Relaxed structures from a DFT study of the aqueous equilibrium [Fe(H3SiO4)(H2O)5]²⁺ ⇌ [Fe(H3SiO4)(OH)(H2O)4]⁺ + H⁺; ligand, in any protonation state: silicate

They can include metastable forms and fragments. Learned potentials proposed many of the starting structures.

A dissolved species (1 Fe, 13 H, 9 O and 1 Si atoms, charge +2, sextet), relaxed in B3LYP-D4 in a continuum of water:
24
pbc="F F F"
Fe 0.498 0.121 -0.717
O -0.359 0.377 2.774
Si -0.675 -1.044 2.003
O 0.311 -1.016 0.721
O -0.512 -2.335 2.978
O -2.188 -1.087 1.364
O 0.62 -1.313 -2.234
O -1.568 0.099 -1.042
O 2.572 0.122 -0.687
O 0.627 1.572 -2.239
O 0.427 1.783 0.553
H -0.833 0.639 3.578
H 0.265 -2.41 3.555
H -2.982 -1.088 1.92
H 1.377 -1.256 -2.843
H -0.173 -1.422 -2.788
H -1.987 0.937 -1.304
H -2.076 -0.262 -0.277
H 3.013 -0.691 -0.384
H 3.036 0.408 -1.494
H 0.283 1.31 -3.111
H 0.293 2.47 -2.073
H -0.11 2.545 0.278
H 0.139 1.539 1.468

A dissolved species (1 Fe, 15 H, 10 O and 1 Si atoms, charge +2, sextet), relaxed in B3LYP-D4 in a continuum of water:
27
pbc="F F F"
Fe -0.466 0.243 -0.575
O 2.807 -0.556 0.926
Si 1.671 0.213 1.832
O 0.631 0.846 0.776
O 2.451 1.294 2.769
O 0.772 -0.846 2.719
O 0.74 0.866 -2.265
O -1.643 -0.732 -1.998
O -1.064 -1.477 0.759
O 1.053 -1.345 -1.078
O -2.365 0.68 0.408
O -0.967 2.346 -1.064
H 3.542 -1.033 1.34
H 1.975 1.746 3.483
H 1.173 -1.382 3.421
H 1.08 0.112 -2.775
H 0.35 1.49 -2.899
H -1.445 -0.581 -2.938
H -2.609 -0.692 -1.903
H -1.056 -2.366 0.372
H -0.484 -1.508 1.555
H 1.836 -1.258 -0.487
H 0.761 -2.267 -0.997
H -2.724 -0.153 0.759
H -3.065 1.086 -0.13
H -1.281 2.833 -0.284
H -1.674 2.441 -1.726

A dissolved species (1 Fe, 13 H, 9 O and 1 Si atoms, charge +2, sextet), relaxed in B3LYP-D4 in a continuum of water:
24
pbc="F F F"
Fe -0.51 0.427 0.585
O -0.305 -1.245 -0.167
Si 0.62 -1.818 -1.363
O 2.158 -1.49 -0.872
O 0.187 -0.939 -2.682
O 0.404 -3.389 -1.725
O -0.685 2.409 1.27
O -0.589 1.308 -1.314
O -0.483 -0.141 2.597
O 1.562 0.65 0.744
O -2.581 0.337 0.68
H -0.332 0.678 -2.032
H 0.335 0.055 3.087
H -2.987 -0.54 0.795
H -0.513 3.147 0.66
H 0.619 -1.056 -3.542
H 1.93 1.529 0.551
H 0.754 -4.076 -1.137
H 2.924 -1.7 -1.428
H -0.076 2.122 -1.454
H -0.234 2.628 2.103
H -3.033 0.94 1.296
H -1.219 0.17 3.152
H 2.055 -0.007 0.196

A dissolved species (1 Fe, 13 H, 9 O and 1 Si atoms, charge +2, sextet), relaxed in B3LYP-D4 in a continuum of water:
24
pbc="F F F"
Fe -0.184 0.045 0.87
O -0.447 -0.684 -2.638
Si 1.025 -0.881 -1.924
O 0.678 -1.032 -0.352
O 1.95 0.474 -2.013
O 1.876 -2.107 -2.572
O -1.254 1.385 2.095
O -1.337 -1.469 1.7
O 0.987 1.666 0.276
O 1.103 -0.233 2.486
O -1.679 0.544 -0.519
H -1.744 2.105 1.661
H 1.443 -2.957 -2.746
H -1.513 0.127 -1.399
H 1.447 1.522 -0.586
H -1.537 -2.23 1.128
H 0.712 -0.546 3.319
H -2.594 0.334 -0.267
H 0.57 2.544 0.244
H 2.274 0.825 -2.857
H -0.762 1.79 2.829
H -2.169 -1.221 2.14
H -0.532 -0.512 -3.589
H 1.686 0.512 2.715

A dissolved species (1 Fe, 13 H, 9 O and 1 Si atoms, charge +2, sextet), relaxed in B3LYP-D4 in a continuum of water:
24
pbc="F F F"
Fe -0.361 -0.81 0.186
O 1.185 0.136 0.523
Si 1.72 1.594 0.071
O 0.577 2.632 0.649
O 1.74 1.54 -1.57
O 3.219 1.975 0.575
O -1.524 0.882 0.603
O -0.228 -0.375 -1.854
O -2.224 -1.708 -0.222
O 0.492 -2.659 -0.27
O -0.555 -1.525 2.126
H 0.619 3.585 0.48
H 2.006 2.302 -2.108
H 3.374 2.201 1.505
H -0.972 1.701 0.658
H -2.269 1.078 0.01
H 0.416 0.346 -2.055
H -1.053 -0.172 -2.328
H -2.223 -2.459 -0.84
H -2.979 -1.149 -0.472
H 0.218 -3.419 0.273
H 0.432 -2.946 -1.198
H -0.163 -0.979 2.83
H -1.448 -1.771 2.426

A dissolved species (1 Fe, 15 H, 10 O and 1 Si atoms, charge +2, sextet), relaxed in B3LYP-D4 in a continuum of water:
27
pbc="F F F"
Fe -0.301 -0.156 -0.633
O 1.327 0.004 0.189
Si 2.029 0.434 1.579
O 0.733 0.828 2.533
O 2.959 -0.735 2.236
O 3.088 1.666 1.429
O -0.131 1.548 -1.964
O -0.359 -2.34 -0.599
O 0.668 -0.83 -2.504
O -1.196 -0.871 1.329
O -2.262 -0.285 -1.34
O -1.011 1.711 0.432
H 0.87 1.127 3.445
H 2.564 -1.597 2.432
H 2.784 2.508 1.059
H -0.732 2.279 -1.747
H -0.212 1.384 -2.918
H -0.914 -2.639 0.141
H -0.682 -2.795 -1.394
H 0.052 -1.207 -3.155
H 1.327 -1.527 -2.342
H -0.735 -0.417 2.065
H -2.131 -0.62 1.413
H -2.645 -1.167 -1.479
H -2.508 0.256 -2.109
H -1.971 1.694 0.582
H -0.61 1.746 1.323

A dissolved species (1 Fe, 13 H, 9 O and 1 Si atoms, charge +2, sextet), relaxed in B3LYP-D4 in a continuum of water:
24
pbc="F F F"
Fe -0.21 0.254 -0.846
O 0.246 1.033 0.76
Si 0.652 0.442 2.21
O -0.654 -0.461 2.652
O 1.98 -0.483 1.926
O 1.056 1.551 3.328
O -1.544 -1.033 0.119
O 0.913 1.552 -2.012
O -1.855 1.45 -1.315
O 1.391 -1.091 -0.691
O -0.641 -0.798 -2.622
H -0.66 -0.98 3.471
H 2.42 -0.981 2.632
H 0.372 2.105 3.734
H -1.413 -1.055 1.098
H -1.591 -1.952 -0.193
H 1.704 1.937 -1.595
H 1.184 1.241 -2.894
H -2.731 1.033 -1.238
H -1.839 1.902 -2.176
H 1.799 -1.082 0.209
H 1.226 -2.022 -0.918
H -1.58 -0.9 -2.856
H -0.224 -1.663 -2.781

A dissolved species (1 Fe, 13 H, 9 O and 1 Si atoms, charge +2, sextet), relaxed in B3LYP-D4 in a continuum of water:
24
pbc="F F F"
Fe 0.702 0.48 0.263
O -0.621 0.471 -1.02
Si -1.77 -0.589 -1.433
O -2.689 -0.158 -2.704
O -2.65 -0.783 -0.053
O -0.948 -1.95 -1.846
O 2.249 1.262 -0.896
O 1.297 -1.431 -0.325
O 2.099 0.329 1.833
O 0.36 2.43 0.891
O -0.602 -0.302 1.714
H -3.35 0.545 -2.606
H -3.395 -1.402 -0.008
H -1.401 -2.769 -2.098
H 2.688 2.066 -0.569
H 2.956 0.644 -1.151
H 1.577 -2.054 0.367
H 0.628 -1.89 -0.887
H 1.95 -0.352 2.511
H 3.037 0.268 1.584
H 0.662 2.676 1.783
H -0.549 2.764 0.8
H -0.734 0.238 2.511
H -1.496 -0.493 1.337

A dissolved species (1 Fe, 13 H, 9 O and 1 Si atoms, charge +2, sextet), relaxed in B3LYP-D4 in a continuum of water:
24
pbc="F F F"
Fe -0.193 0.037 0.878
O -0.446 -0.685 -2.629
Si 1.026 -0.882 -1.915
O 0.678 -1.033 -0.343
O 1.95 0.473 -2.005
O 1.877 -2.108 -2.562
O -1.253 1.383 2.109
O -1.363 -1.463 1.709
O 0.961 1.67 0.272
O 1.1 -0.26 2.485
O -1.693 0.529 -0.51
H -1.729 2.108 1.669
H 1.445 -2.959 -2.734
H -1.52 0.116 -1.391
H 1.426 1.527 -0.588
H -1.543 -2.235 1.143
H 0.709 -0.304 3.374
H -2.606 0.304 -0.26
H 0.532 2.541 0.234
H 2.284 0.816 -2.848
H -0.749 1.789 2.836
H -2.21 -1.208 2.112
H -0.531 -0.518 -3.58
H 1.85 0.358 2.544

A dissolved species (1 Fe, 13 H, 9 O and 1 Si atoms, charge +2, sextet), relaxed in B3LYP-D4 in a continuum of water:
24
pbc="F F F"
Fe -0.178 0.049 0.866
O -0.442 -0.684 -2.641
Si 1.031 -0.875 -1.928
O 0.684 -1.027 -0.356
O 1.949 0.484 -2.019
O 1.887 -2.097 -2.575
O -1.251 1.39 2.093
O -1.332 -1.471 1.683
O 0.993 1.672 0.279
O 1.109 -0.219 2.484
O -1.672 0.549 -0.523
H -1.744 2.107 1.658
H 1.462 -2.955 -2.733
H -1.505 0.131 -1.403
H 1.451 1.532 -0.584
H -1.574 -2.203 1.089
H 0.774 -0.744 3.232
H -2.587 0.341 -0.271
H 0.577 2.55 0.254
H 2.278 0.829 -2.863
H -0.755 1.8 2.822
H -2.139 -1.221 2.165
H -0.529 -0.516 -3.592
H 1.514 0.58 2.865

A dissolved species with 12 outer waters (1 Fe, 37 H, 21 O and 1 Si atoms, charge +2, sextet), relaxed in B3LYP-D4 in a continuum of water:
60
pbc="F F F"
Fe -0.247 0.528 0.259
O 0.018 -0.164 -3.288
Si 1.338 -0.579 -2.404
O 0.958 -0.262 -0.871
O 2.673 0.245 -2.862
O 1.695 -2.177 -2.577
O -1.697 1.406 1.499
O -1.314 -1.28 0.502
O 0.73 2.34 0.161
O 0.888 0.061 1.99
O -1.437 1.093 -1.358
H -2.141 2.224 1.122
H 0.979 -2.748 -2.208
H -1.133 0.668 -2.194
H 1.68 2.257 -0.116
H -1.092 -1.992 -0.158
H 0.627 -0.814 2.379
H -2.431 1.101 -1.33
H 0.669 3.001 0.909
H 3.002 0.88 -2.18
H -1.335 1.648 2.388
H -2.294 -1.187 0.585
H 0.043 -0.16 -4.282
H 1.852 -0.033 1.734
O 3.327 -2.623 -0.182
H 2.652 -3.163 0.291
H 2.94 -2.502 -1.072
O -0.358 -3.275 -1.076
H 0.184 -3.691 -0.358
H -0.967 -3.965 -1.38
O 1.256 -4.042 0.998
H 1.36 -4.957 1.297
H 0.831 -3.553 1.743
O 0.548 4.064 2.183
H 0.247 3.438 2.881
H -0.191 4.679 2.057
O -3.037 3.41 0.409
H -2.48 3.965 -0.159
H -3.533 2.83 -0.211
O 0.151 -0.183 -5.962
H -0.521 -0.746 -6.377
H 0.018 0.692 -6.361
O -0.054 -2.356 2.714
H -0.771 -2.132 2.081
H -0.482 -2.558 3.56
O -4.088 1.282 -1.048
H -4.744 1.123 -1.743
H -4.238 0.606 -0.346
O 3.256 1.799 -0.66
H 3.451 1.091 0.005
H 3.977 2.443 -0.591
O -0.222 1.916 3.71
H -0.376 1.704 4.642
H 0.369 1.219 3.35
O 3.399 -0.258 1.128
H 4.113 -0.311 1.781
H 3.404 -1.131 0.643
O -3.8 -0.396 1.076
H -4.403 -0.752 1.746
H -3.245 0.276 1.528

A dissolved species (1 Fe, 12 H, 9 O and 1 Si atoms, charge +1, sextet), relaxed in B3LYP-D4 in a continuum of water:
23
pbc="F F F"
Fe -0.113 -1.056 0.086
O 0.586 0.057 -1.273
Si 0.541 1.633 -1.541
O -1.065 2.022 -1.619
O 1.267 2.356 -0.249
O 1.342 2.15 -2.87
O -1.979 0.015 0.02
O 1.764 -1.928 0.616
O -0.972 -1.852 1.914
O -0.647 -2.534 -0.906
O 0.57 0.406 1.586
H 1.773 -2.897 0.68
H -0.352 -1.953 2.655
H -0.101 0.686 2.229
H -2.309 0.302 0.887
H 1.283 3.321 -0.16
H -0.973 -3.321 -0.443
H 1.007 1.907 -3.747
H -1.35 2.939 -1.753
H 2.14 -1.598 1.45
H -1.897 0.831 -0.53
H 0.892 1.229 1.153
H -1.407 -2.715 1.816

A dissolved species (1 Fe, 10 H, 8 O and 1 Si atoms, charge +1, sextet), relaxed in B3LYP-D4 in a continuum of water:
20
pbc="F F F"
Fe 0.309 1.285 0.161
O 1.26 -0.258 -0.313
Si 0.775 -1.782 -0.477
O 0.167 -2.2 0.994
O -0.387 -1.718 -1.648
O 1.938 -2.868 -0.837
O 1.527 2.654 0.195
O -0.168 0.36 1.967
O -1.245 2.655 0.661
O -0.883 0.981 -1.518
H -0.186 -3.084 1.176
H -0.881 -2.505 -1.924
H 2.325 -2.876 -1.726
H 2.458 2.432 0.035
H -0.995 0.615 2.409
H -0.16 -0.625 1.893
H -1.026 3.284 1.37
H -2.114 2.285 0.892
H -0.927 0.027 -1.771
H -1.787 1.337 -1.54

A dissolved species (1 Fe, 12 H, 9 O and 1 Si atoms, charge +1, sextet), relaxed in B3LYP-D4 in a continuum of water:
23
pbc="F F F"
Fe -0.158 -1.097 0.169
O 0.528 -0.039 -1.236
Si 0.455 1.52 -1.587
O -1.148 1.899 -1.672
O 1.191 2.3 -0.328
O 1.11 1.959 -3.02
O -2.057 -0.098 -0.005
O 1.753 -1.846 0.773
O -1.024 -1.86 1.995
O -0.632 -2.694 -0.664
O 0.418 0.485 1.608
H 1.788 -2.806 0.918
H -0.497 -1.743 2.803
H -0.302 0.798 2.178
H -2.441 0.188 0.84
H 1.243 3.267 -0.306
H -0.498 -2.724 -1.624
H 2.073 1.935 -3.126
H -1.441 2.811 -1.823
H 2.11 -1.439 1.58
H -1.982 0.711 -0.565
H 0.753 1.28 1.133
H -1.243 -2.807 1.956

A dissolved species (1 Fe, 12 H, 9 O and 1 Si atoms, charge +1, sextet), relaxed in B3LYP-D4 in a continuum of water:
23
pbc="F F F"
Fe -0.513 0.353 0.403
O -0.104 -0.287 -1.327
Si 0.666 -1.665 -1.656
O -0.061 -2.949 -0.94
O 2.191 -1.419 -1.042
O 0.724 -2.074 -3.238
O 1.563 0.344 0.968
O -2.554 0.814 0.069
O -0.218 2.388 -0.289
O -0.863 -1.34 1.146
O -0.77 1.33 2.326
H -0.443 -2.682 -0.071
H 2.814 -2.16 -0.998
H 1.257 -1.534 -3.841
H 1.99 1.211 0.869
H 2.03 -0.261 0.34
H -3.182 0.399 0.684
H -2.789 1.756 0.032
H 0.392 2.462 -1.042
H 0.091 3.033 0.368
H -0.981 -1.406 2.106
H -1.29 2.151 2.328
H 0.05 1.537 2.805

A dissolved species (1 Fe, 10 H, 8 O and 1 Si atoms, charge +1, sextet), relaxed in B3LYP-D4 in a continuum of water:
20
pbc="F F F"
Fe -0.134 0.135 -0.215
O -0.056 -1.596 0.623
Si 1.291 -1.206 1.483
O 1.446 0.323 0.917
O 1.128 -1.334 3.11
O 2.578 -2.188 1.22
O -1.517 0.923 1.188
O -1.859 -0.122 -1.438
O 0.912 -0.457 -1.961
O 0.105 2.127 -0.93
H 0.859 0.157 -2.713
H -1.754 -0.093 -2.403
H -2.217 0.311 1.472
H -0.687 2.587 -1.254
H 0.427 -0.816 3.532
H 2.878 -2.299 0.306
H 0.679 -1.333 -2.312
H -1.967 1.744 0.924
H -2.657 0.394 -1.23
H 0.544 2.743 -0.318

A dissolved species (1 Fe, 12 H, 9 O and 1 Si atoms, charge +1, sextet), relaxed in B3LYP-D4 in a continuum of water:
23
pbc="F F F"
Fe -0.731 -0.658 -0.142
O -0.122 0.682 -1.318
Si 1.21 1.575 -1.384
O 1.228 2.389 0.063
O 2.572 0.68 -1.578
O 1.285 2.613 -2.648
O -2.708 0.103 0.03
O 1.301 -1.359 0.206
O -1.289 -1.982 1.511
O -1.152 -2.011 -1.347
O -0.313 0.688 1.517
H 1.439 -2.289 -0.038
H -0.63 -2.666 1.713
H 0.089 0.298 2.31
H -2.868 0.652 0.817
H 2.57 -0.146 -1.062
H -1.525 -2.832 -0.989
H 0.637 3.331 -2.701
H 2.001 2.915 0.316
H 1.615 -1.274 1.122
H -3.414 -0.564 0.022
H 0.293 1.41 1.219
H -1.487 -1.554 2.361

A dissolved species (1 Fe, 10 H, 8 O and 1 Si atoms, charge +1, sextet), relaxed in B3LYP-D4 in a continuum of water:
20
pbc="F F F"
Fe -0.139 -1.008 -0.969
O -0.496 -0.766 0.841
Si -0.109 0.485 1.778
O 1.529 0.432 1.93
O -0.739 0.461 3.281
O -0.589 1.82 0.928
O -0.088 0.956 -1.658
O 0.132 -2.515 -1.972
O -2.187 -0.997 -1.494
O 1.948 -0.818 -0.53
H 0.825 -3.144 -1.716
H 2.117 -0.296 0.288
H -0.278 1.542 -0.884
H -0.462 2.71 1.292
H -2.685 -0.195 -1.256
H -1.693 0.586 3.403
H 2.014 1.125 2.404
H 0.767 1.251 -2.017
H 2.526 -0.459 -1.223
H -2.391 -1.171 -2.429

A dissolved species (1 Fe, 12 H, 9 O and 1 Si atoms, charge +1, sextet), relaxed in B3LYP-D4 in a continuum of water:
23
pbc="F F F"
Fe 0.203 -0.856 0.415
O 0.861 -0.059 -1.158
Si 0.483 1.204 -2.065
O -0.861 1.024 -2.994
O 0.26 2.461 -1.003
O 1.714 1.491 -3.106
O -1.845 -0.444 -0.102
O 2.082 -0.973 1.407
O -0.664 -1.34 2.383
O 0.174 -2.644 -0.101
O 0.141 1.108 1.334
H 2.32 -1.846 1.76
H -0.033 -1.773 2.983
H -0.59 1.275 1.95
H -2.333 0.119 0.522
H -0.166 3.281 -1.296
H -0.125 -3.293 0.554
H 1.594 2.141 -3.815
H -1.695 0.834 -2.536
H 2.207 -0.341 2.135
H -2.396 -1.233 -0.237
H 0.096 1.804 0.634
H -1.427 -1.94 2.336

A dissolved species (1 Fe, 12 H, 9 O and 1 Si atoms, charge +1, sextet), relaxed in B3LYP-D4 in a continuum of water:
23
pbc="F F F"
Fe -0.3 0.915 -0.369
O 1.062 -0.24 -0.963
Si 1.517 -1.75 -0.698
O 0.594 -2.899 -1.426
O 1.454 -1.946 0.95
O 3.034 -1.951 -1.282
O 0.119 0.286 1.671
O -1.77 -0.657 -0.315
O -0.893 1.608 -1.992
O -1.795 2.132 0.682
O 1.019 2.527 0.079
H -0.35 -2.917 -1.205
H 1.499 -2.831 1.343
H 3.427 -2.836 -1.295
H 0.576 -0.59 1.652
H -0.649 0.187 2.256
H -2.554 -0.497 -0.867
H -2.107 -0.896 0.565
H -1.606 2.266 -1.963
H -1.574 2.37 1.598
H -2.675 1.722 0.726
H 1.284 2.587 1.013
H 0.69 3.409 -0.162

A dissolved species with 12 outer waters (1 Fe, 36 H, 21 O and 1 Si atoms, charge +1, sextet), relaxed in B3LYP-D4 in a continuum of water:
59
pbc="F F F"
Fe -0.355 -1.056 -0.085
O 0.472 -0.267 -1.57
Si 0.288 1.141 -2.337
O -1.27 1.23 -2.831
O 0.516 2.386 -1.259
O 1.304 1.272 -3.605
O -2.276 -0.462 -0.863
O 1.479 -1.309 0.963
O -1.469 -1.592 1.64
O -0.378 -2.902 -0.624
O -0.386 0.901 0.948
H 1.585 -2.265 1.217
H -0.969 -1.649 2.502
H -1.317 1.201 1.104
H -2.938 -1.194 -1.044
H 1.445 2.52 -0.924
H -0.132 -3.052 -1.55
H 2.185 0.814 -3.518
H -1.739 2.103 -2.952
H 1.558 -0.751 1.785
H -2.144 0.055 -1.692
H -0.011 1.565 0.329
H -1.926 -2.454 1.514
O 2.995 2.45 -0.205
H 3.28 1.51 -0.343
H 3.651 2.992 -0.67
O 1.38 -3.984 1.161
H 0.681 -3.799 0.485
H 0.9 -4.31 1.937
O -0.08 -1.693 3.935
H -0.613 -1.499 4.721
H 0.514 -0.918 3.826
O 3.581 -0.196 -0.484
H 4.394 -0.485 -0.043
H 2.846 -0.662 -0.019
O 1.391 0.445 2.987
H 2.135 1.096 2.927
H 0.684 0.817 2.415
O -2.515 3.585 -2.999
H -2.356 3.804 -2.045
H -3.476 3.499 -3.088
O 3.372 2.281 2.558
H 3.248 2.457 1.596
H 3.215 3.132 2.994
O 3.65 0.024 -3.223
H 3.65 -0.151 -2.251
H 3.671 -0.85 -3.639
O -4 -2.445 -1.213
H -4.883 -2.216 -0.885
H -3.633 -3.087 -0.559
O -2.975 1.628 0.822
H -3.649 1.496 1.506
H -3.02 0.847 0.228
O -2.523 -3.91 0.551
H -2.517 -4.841 0.816
H -1.691 -3.75 0.027
O -1.73 3.875 -0.404
H -0.877 3.451 -0.636
H -2.224 3.171 0.065
